Relaxed surfaces of SnGaRuLi (F-43m)

Miller indices refer to the conventional cell with roughly a = 6.2 Å. A slab's termination, or an adsorbate's site, needn't be the most stable one. Unless it was free, the lattice is the bulk crystal's, which may come from another functional.

A (111) slab (4 Ga, 4 Li, 4 Ru and 4 Sn atoms), relaxed in RPBE with the first 6 atoms held:
16
Lattice="4.5159 0 0 0 7.8217 0 0 0 21.7944" pbc="T T F"
Sn 0 0 9.975
Sn 2.258 3.911 9.975
Li 0 2.607 10.897
Li 2.258 6.518 10.897
Ga 2.258 1.304 11.819
Ga 0 5.214 11.819
Li 0 0.031 7.252
Ga 0 2.743 8.166
Ga 2.258 6.377 8.164
Ru 2.258 1.288 9.144
Ru 0 5.236 9.164
Ru 0 0.047 12.675
Ru 2.258 3.861 12.661
Sn 0 2.755 13.735
Sn 2.258 6.384 13.693
Li 2.258 1.254 14.494

A (111) slab (4 Ga, 4 Li, 4 Ru and 4 Sn atoms), relaxed in RPBE with the first 9 atoms held:
16
Lattice="4.5159 0 0 0 7.8217 0 0 0 21.7944" pbc="T T F"
Li 0 0.031 6.002
Ga 0 2.743 6.916
Ga 2.258 6.377 6.914
Ru 2.258 1.288 7.894
Ru 0 5.236 7.914
Sn 0 0 8.725
Sn 2.258 3.911 8.725
Li 0 2.607 9.647
Li 2.258 6.518 9.647
Ga 2.258 1.256 10.495
Ga 0 5.273 10.628
Ru 0 0.056 11.424
Ru 2.258 3.854 11.407
Sn 0 2.767 12.478
Sn 2.258 6.376 12.454
Li 2.258 1.257 13.183

A (111) slab (4 Ga, 4 Li, 4 Ru and 4 Sn atoms), relaxed in RPBE with the first 9 atoms held:
16
Lattice="4.5159 0 0 0 7.8217 0 0 0 21.7944" pbc="T T F"
Li 2.258 1.254 6.05
Sn 0 2.755 6.809
Sn 2.258 6.384 6.852
Ru 0 0.047 7.87
Ru 2.258 3.861 7.883
Ga 2.258 1.304 8.725
Ga 0 5.214 8.725
Li 0 2.607 9.647
Li 2.258 6.518 9.647
Sn 0 0.029 10.519
Sn 2.258 3.866 10.672
Ru 2.258 1.246 11.425
Ru 0 5.258 11.373
Ga 0 2.728 12.402
Ga 2.258 6.391 12.364
Li 0 0.006 13.262

A (111) slab with H added as an adsorbate (8 Ga, 1 H, 8 Li, 8 Ru and 8 Sn atoms), relaxed in RPBE with the first 18 atoms held:
33
Lattice="4.5159 7.8217 0 -4.5159 7.8217 0 0 0 21.7944" pbc="T T F"
Li -2.258 9.076 6.05
Li 2.258 9.076 6.05
Sn 0 2.755 6.809
Sn 0 10.577 6.809
Sn -2.258 6.384 6.852
Sn 2.258 6.384 6.852
Ru 0 0.047 7.87
Ru 0 7.869 7.87
Ru -2.258 11.683 7.883
Ru 2.258 11.683 7.883
Ga 0 5.214 8.725
Ga -2.258 9.125 8.725
Ga 2.258 9.125 8.725
Ga 0 13.036 8.725
Li 0 2.607 9.647
Li -2.258 6.518 9.647
Li 2.258 6.518 9.647
Li 0 10.429 9.647
Sn 0.016 0.041 10.532
Sn 0.052 7.833 10.515
Sn 2.229 11.709 10.604
Sn -2.277 11.636 10.736
Ru -0.018 13.066 11.35
Ru -0.001 5.235 11.369
Ru -2.178 8.988 11.501
Ru 2.286 9.101 11.468
Ga -2.259 6.34 12.323
Ga 2.279 6.434 12.334
Ga 0.056 10.511 12.359
Ga -0.294 2.861 12.482
H -3.043 9.484 12.892
Li 0 7.801 13.246
Li -4.393 7.986 13.238

A (111) slab with H added as an adsorbate (8 Ga, 1 H, 8 Li, 8 Ru and 8 Sn atoms), relaxed in RPBE with the first 18 atoms held:
33
Lattice="4.5159 7.8217 0 -4.5159 7.8217 0 0 0 21.7944" pbc="T T F"
Li -2.258 9.076 6.05
Li 2.258 9.076 6.05
Sn 0 2.755 6.809
Sn 0 10.577 6.809
Sn -2.258 6.384 6.852
Sn 2.258 6.384 6.852
Ru 0 0.047 7.87
Ru 0 7.869 7.87
Ru -2.258 11.683 7.883
Ru 2.258 11.683 7.883
Ga 0 5.214 8.725
Ga -2.258 9.125 8.725
Ga 2.258 9.125 8.725
Ga 0 13.036 8.725
Li 0 2.607 9.647
Li -2.258 6.518 9.647
Li 2.258 6.518 9.647
Li 0 10.429 9.647
Sn 0.038 7.861 10.535
Sn 4.477 7.861 10.535
Sn -2.258 11.665 10.591
Sn -2.258 3.925 10.676
Ru 0.016 5.261 11.383
Ru -2.258 9.067 11.414
Ru -0.016 13.083 11.383
Ru 2.258 9.197 11.503
Ga -2.258 6.461 12.346
Ga 0.049 2.735 12.351
Ga -0.049 10.556 12.351
Ga 2.258 6.017 12.494
H 2.258 8.285 12.962
Li 0.21 7.834 13.24
Li 4.306 7.834 13.24

A (110) slab (4 Ga, 4 Li, 4 Ru and 4 Sn atoms), relaxed in RPBE:
16
Lattice="4.5159 0 0 0 6.3864 0 0 0 21.1938" pbc="T T F"
Sn 0 0.124 6.954
Li 2.258 4.716 7.06
Ga 0 3.04 7.277
Ru 2.258 1.618 7.436
Ru 0 4.882 9.334
Ga 2.258 6.384 9.419
Li 0 1.552 9.455
Sn 2.258 3.229 9.544
Sn 0 0.035 11.65
Li 2.258 4.746 11.738
Ga 0 3.19 11.775
Ru 2.258 1.689 11.86
Ru 0 4.811 13.758
Ga 2.258 6.234 13.917
Li 0 1.522 14.134
Sn 2.258 3.317 14.24

A (110) slab with H added as an adsorbate (8 Ga, 1 H, 8 Li, 8 Ru and 8 Sn atoms), relaxed in RPBE with the first 16 atoms held:
33
Lattice="4.5159 6.3864 0 -4.5159 6.3864 0 0 0 21.1938" pbc="T T F"
Sn 0 0.124 5.704
Sn 0 6.51 5.704
Li -2.258 4.716 5.81
Li 2.258 4.716 5.81
Ga 0 3.04 6.027
Ga 0 9.427 6.027
Ru -2.258 8.005 6.186
Ru 2.258 8.005 6.186
Ru 0 4.882 8.084
Ru 0 11.268 8.084
Li 0 1.552 8.205
Ga -2.258 6.384 8.169
Ga 2.258 6.384 8.169
Li 0 7.939 8.205
Sn -2.258 3.229 8.294
Sn 2.258 3.229 8.294
Ru -2.266 7.869 10.277
Ru 2.266 7.869 10.277
Sn 0 6.248 10.649
Sn 0 12.587 10.605
Li -2.223 4.553 10.664
Li 2.223 4.553 10.664
Ga 0 9.219 10.683
Ga 0 2.801 10.766
Ru 0 10.826 12.626
Ru 0 4.451 12.728
Sn -2.189 9.018 12.893
Sn 2.189 9.018 12.893
Ga -2.263 5.595 13.222
Ga 2.263 5.595 13.222
Li 0 0.936 13.499
Li 0 7.155 13.761
H 0 4.346 14.367

A (110) slab with H added as an adsorbate (8 Ga, 1 H, 8 Li, 8 Ru and 8 Sn atoms), relaxed in RPBE with the first 16 atoms held:
33
Lattice="4.5159 6.3864 0 -4.5159 6.3864 0 0 0 21.1938" pbc="T T F"
Sn 0 0.124 5.704
Sn 0 6.51 5.704
Li -2.258 4.716 5.81
Li 2.258 4.716 5.81
Ga 0 3.04 6.027
Ga 0 9.427 6.027
Ru -2.258 8.005 6.186
Ru 2.258 8.005 6.186
Ru 0 4.882 8.084
Ru 0 11.268 8.084
Li 0 1.552 8.205
Ga -2.258 6.384 8.169
Ga 2.258 6.384 8.169
Li 0 7.939 8.205
Sn -2.258 3.229 8.294
Sn 2.258 3.229 8.294
Ru -2.294 7.793 10.307
Sn 0.127 6.401 10.425
Sn 4.332 6.396 10.437
Li -2.317 4.727 10.546
Li 2.222 4.528 10.609
Ga 0.046 3.01 10.67
Ga -0.122 9.39 10.744
Ru 2.215 8.257 11.078
Ru -0.06 4.737 12.506
Ga -2.174 6.421 12.573
Ru -0.141 11.229 12.594
Ga 2.123 6.198 12.706
Li -0.129 1.454 13.096
Li 0.021 7.93 13.149
Sn 2.193 3.264 13.179
Sn -2.337 3.529 13.329
H -3.882 6.065 13.57

A (110) slab (8 Ga, 8 Li, 8 Ru and 8 Sn atoms), relaxed in RPBE with the first 16 atoms held:
32
Lattice="4.5159 6.3864 0 -4.5159 6.3864 0 0 0 21.1938" pbc="T T F"
Sn 0 0.124 5.704
Sn 0 6.51 5.704
Li -2.258 4.716 5.81
Li 2.258 4.716 5.81
Ga 0 3.04 6.027
Ga 0 9.427 6.027
Ru -2.258 8.005 6.186
Ru 2.258 8.005 6.186
Ru 0 4.882 8.084
Ru 0 11.268 8.084
Li 0 1.552 8.205
Ga -2.258 6.384 8.169
Ga 2.258 6.384 8.169
Li 0 7.939 8.205
Sn -2.258 3.229 8.294
Sn 2.258 3.229 8.294
Ru -2.258 7.867 10.29
Ru 2.258 7.867 10.29
Li -2.26 4.575 10.638
Li 2.26 4.575 10.638
Sn 0 6.21 10.591
Sn 0 12.597 10.605
Ga 0 2.838 10.712
Ga 0 9.209 10.704
Ru 0 4.47 12.636
Ru 0 10.825 12.636
Sn -2.266 9.081 12.88
Sn 2.266 9.081 12.88
Ga -2.265 5.633 13.206
Ga 2.265 5.633 13.206
Li 0 0.899 13.499
Li 0 7.317 13.501
